Relaxed surfaces of AuPt5Ni25BGe30AsRh (Pm)

Miller indices refer to the conventional cell with roughly a = 10.8 Å, b = 7.0 Å, c = 11.9 Å, beta = 89.8°. A slab's termination, or an adsorbate's site, needn't be the most stable one. Unless it was free, the lattice is the bulk crystal's, which may come from another functional.

A (011) slab with NH3 added as an adsorbate (2 As, 2 Au, 2 B, 60 Ge, 3 H, 1 N, 50 Ni, 10 Pt and 2 Rh atoms), relaxed in RPBE with the first 64 atoms held:
132
Lattice="10.992 0 0 0.0641 13.9555 0 0 0 25.7012" pbc="T T F"
Ge 1.044 5.683 5.949
Ge 6.351 5.666 5.93
Ge 7.145 2.039 6.025
Ge 1.803 2.054 6.004
Ge 1.79 9.126 6.031
Ge 7.165 9.152 5.983
Ge 1.014 12.627 6.059
Ge 6.464 12.586 6.085
Pt 8.134 4.218 6.912
Ni 0.084 7.739 6.935
Ni 5.472 7.708 6.906
Ni 2.76 11.189 6.851
Ni 0.02 0.684 6.991
Ni 5.452 0.689 7.024
Pt 0.036 3.531 7.046
Ni 2.714 4.207 6.977
Ni 8.192 11.193 6.996
Ni 2.697 7.028 7.142
Ni 8.091 7.048 7.101
Ni 0.099 10.526 7.125
Ni 2.632 0.023 7.232
Ni 5.482 3.497 7.187
Ni 5.559 10.509 7.203
Ni 8.148 13.938 7.226
Ge 9.246 9.082 7.705
Ge 9.963 5.725 7.841
Ge 9.202 1.998 7.91
Ge 3.741 2.09 7.941
Ge 4.429 5.574 7.903
Ge 3.783 9.097 7.898
Ge 4.45 12.551 7.932
Ge 9.963 12.556 7.911
Ge 1.778 10.947 8.928
Ge 1.172 7.211 8.979
Ge 6.484 7.321 8.951
Ge 7.147 10.758 9.05
Ge 6.505 0.244 9.075
Ge 1.04 0.262 9.07
Ge 7.041 3.674 9.088
Ge 1.692 3.811 9.066
Rh 10.942 2.338 9.839
Ni 5.442 9.314 9.839
Au 0.074 9.373 9.805
Ni 5.4 2.247 9.893
Ni 2.812 5.788 9.863
Pt 8.157 5.788 9.881
Ni 2.811 12.833 9.884
Ni 8.267 12.776 9.854
Ni 2.715 1.691 10.222
Ni 8.11 1.659 10.241
Ni 5.435 5.205 10.232
Ni 2.77 8.698 10.204
Ni 5.516 12.169 10.206
Ni 11.023 12.229 10.208
Pt 8.365 8.609 10.257
Pt 10.908 5.428 10.376
Ge 3.775 10.776 11.036
Ge 4.413 0.253 11.073
Ge 9.88 0.272 11.062
Ge 3.78 3.71 11.076
As 4.411 7.267 11.052
Ge 9.25 10.873 11.116
Ge 9.216 3.649 11.152
B 9.621 7.081 11.162
Ge 6.465 9.083 12.047
Ge 1.038 1.989 12.073
Ge 6.486 1.978 12.081
Ge 1.804 5.416 12.111
Ge 7.079 5.368 12.134
Ge 1.138 9.055 12.119
Ge 1.697 12.52 12.052
Ge 7.143 12.521 12.064
Ni 5.398 3.984 12.943
Ni 10.96 3.984 12.944
Pt 10.914 6.929 12.924
Pt 8.147 7.494 12.936
Ni 5.46 11.053 12.935
Ni 2.713 0.557 12.986
Ni 8.186 0.572 12.95
Ni 2.767 7.529 12.951
Ni 11.006 11.073 12.996
Ni 5.467 6.959 13.213
Ni 2.731 10.484 13.201
Ni 8.157 10.5 13.244
Ni 11.052 13.943 13.186
Ni 2.657 3.443 13.261
Ni 8.134 3.418 13.293
Ni 5.536 13.937 13.285
Ge 9.302 12.527 13.947
Ge 4.369 2.015 14.044
Ge 9.909 9.053 13.965
Ge 3.823 12.487 14.028
Ge 9.873 1.978 14.085
Ge 3.834 5.478 14.069
Ge 4.369 8.981 14.063
Ge 9.32 5.368 14.153
Ge 7.135 0.225 15.211
Ge 1.56 0.275 15.197
Ge 0.996 3.65 15.209
Ge 6.45 3.668 15.21
Ge 1.686 7.212 15.227
Ge 1.151 10.711 15.151
Ge 6.398 10.7 15.2
Ge 7.104 7.095 15.281
Ni 2.789 2.274 15.898
Ni 8.237 2.271 15.899
Ni 5.344 5.71 15.958
Rh 10.882 5.746 16.042
Ni 2.861 9.271 15.962
Ni 5.404 12.733 15.955
Ni 5.414 1.619 16.138
Ni 2.759 5.049 16.11
Pt 8.171 9.227 16.134
Ni 10.841 1.591 16.221
Ni 8.15 5.029 16.171
Ni 5.392 8.577 16.173
Ni 2.854 12.026 16.159
Pt 8.346 12.02 16.235
Pt 10.881 8.772 16.282
Au 0.06 12.676 16.508
B 9.804 10.565 16.595
Ge 3.674 0.212 16.853
Ge 3.694 7.119 17.046
Ge 9.898 3.631 17.06
Ge 4.444 3.652 17.094
As 4.508 10.64 17.139
Ge 8.983 0.348 17.306
Ge 9.119 7.055 17.267
N 3.107 0.306 19.034
H 2.087 0.258 19.104
H 3.424 1.182 19.457
H 3.571 13.477 19.556

A (011) slab (2 As, 2 Au, 2 B, 60 Ge, 50 Ni, 10 Pt and 2 Rh atoms), relaxed in RPBE with the first 64 atoms held:
128
Lattice="10.992 0 0 0.0641 13.9555 0 0 0 25.7012" pbc="T T F"
Ge 1.044 5.683 5.949
Ge 6.351 5.666 5.93
Ge 7.145 2.039 6.025
Ge 1.803 2.054 6.004
Ge 1.79 9.126 6.031
Ge 7.165 9.152 5.983
Ge 1.014 12.627 6.059
Ge 6.464 12.586 6.085
Pt 8.134 4.218 6.912
Ni 0.084 7.739 6.935
Ni 5.472 7.708 6.906
Ni 2.76 11.189 6.851
Ni 0.02 0.684 6.991
Ni 5.452 0.689 7.024
Pt 0.036 3.531 7.046
Ni 2.714 4.207 6.977
Ni 8.192 11.193 6.996
Ni 2.697 7.028 7.142
Ni 8.091 7.048 7.101
Ni 0.099 10.526 7.125
Ni 2.632 0.023 7.232
Ni 5.482 3.497 7.187
Ni 5.559 10.509 7.203
Ni 8.148 13.938 7.226
Ge 9.246 9.082 7.705
Ge 9.963 5.725 7.841
Ge 9.202 1.998 7.91
Ge 3.741 2.09 7.941
Ge 4.429 5.574 7.903
Ge 3.783 9.097 7.898
Ge 4.45 12.551 7.932
Ge 9.963 12.556 7.911
Ge 1.778 10.947 8.928
Ge 1.172 7.211 8.979
Ge 6.484 7.321 8.951
Ge 7.147 10.758 9.05
Ge 6.505 0.244 9.075
Ge 1.04 0.262 9.07
Ge 7.041 3.674 9.088
Ge 1.692 3.811 9.066
Rh 10.942 2.338 9.839
Ni 5.442 9.314 9.839
Au 0.074 9.373 9.805
Ni 5.4 2.247 9.893
Ni 2.812 5.788 9.863
Pt 8.157 5.788 9.881
Ni 2.811 12.833 9.884
Ni 8.267 12.776 9.854
Ni 2.715 1.691 10.222
Ni 8.11 1.659 10.241
Ni 5.435 5.205 10.232
Ni 2.77 8.698 10.204
Ni 5.516 12.169 10.206
Ni 11.023 12.229 10.208
Pt 8.365 8.609 10.257
Pt 10.908 5.428 10.376
Ge 3.775 10.776 11.036
Ge 4.413 0.253 11.073
Ge 9.88 0.272 11.062
Ge 3.78 3.71 11.076
As 4.411 7.267 11.052
Ge 9.25 10.873 11.116
Ge 9.216 3.649 11.152
B 9.621 7.081 11.162
Ge 1.688 12.503 12.049
Ge 1.033 1.999 12.067
Ge 6.481 1.975 12.086
Ge 1.805 5.419 12.111
Ge 7.068 5.363 12.137
Ge 1.141 9.051 12.121
Ge 6.461 9.092 12.054
Ge 7.142 12.517 12.064
Ni 2.708 0.544 12.904
Ni 10.964 3.99 12.948
Pt 10.912 6.927 12.922
Pt 8.143 7.493 12.932
Ni 8.184 0.573 12.954
Ni 5.392 3.968 12.958
Ni 2.77 7.528 12.955
Ni 5.45 11.062 12.952
Ni 11.009 11.064 13.004
Ni 5.462 6.962 13.219
Ni 2.728 10.492 13.201
Ni 8.161 10.499 13.244
Ni 0.073 13.949 13.193
Ni 2.662 3.445 13.256
Ni 8.131 3.417 13.294
Ni 5.535 13.934 13.271
Ge 9.308 12.532 13.941
Ge 9.911 9.047 13.963
Ge 4.327 1.977 14.061
Ge 9.882 1.981 14.067
Ge 3.833 5.475 14.074
Ge 4.364 8.989 14.063
Ge 3.813 12.513 14.058
Ge 9.316 5.368 14.151
Ge 7.128 0.23 15.216
Ge 1.645 0.272 15.181
Ge 6.446 3.647 15.217
Ge 1.015 3.65 15.214
Ge 1.692 7.21 15.233
Ge 1.171 10.707 15.164
Ge 6.399 10.705 15.206
Ge 7.103 7.088 15.278
Ni 2.788 2.271 15.939
Ni 8.253 2.267 15.88
Ni 5.392 12.756 15.942
Ni 5.349 5.7 15.959
Rh 10.883 5.747 16.035
Ni 2.872 9.269 15.978
Ni 5.378 1.574 16.131
Ni 2.764 5.055 16.12
Pt 8.172 9.222 16.124
Ni 10.875 1.584 16.176
Ni 8.149 5.02 16.164
Ni 5.396 8.58 16.168
Pt 8.351 12.017 16.224
Ni 2.853 12.051 16.183
Pt 10.884 8.772 16.279
Au 0.068 12.696 16.435
B 9.804 10.562 16.576
Ge 3.653 0.195 17.044
Ge 9.913 3.621 17.037
Ge 3.706 7.117 17.048
Ge 4.447 3.638 17.091
As 4.511 10.656 17.132
Ge 9.02 0.347 17.277
Ge 9.122 7.052 17.257
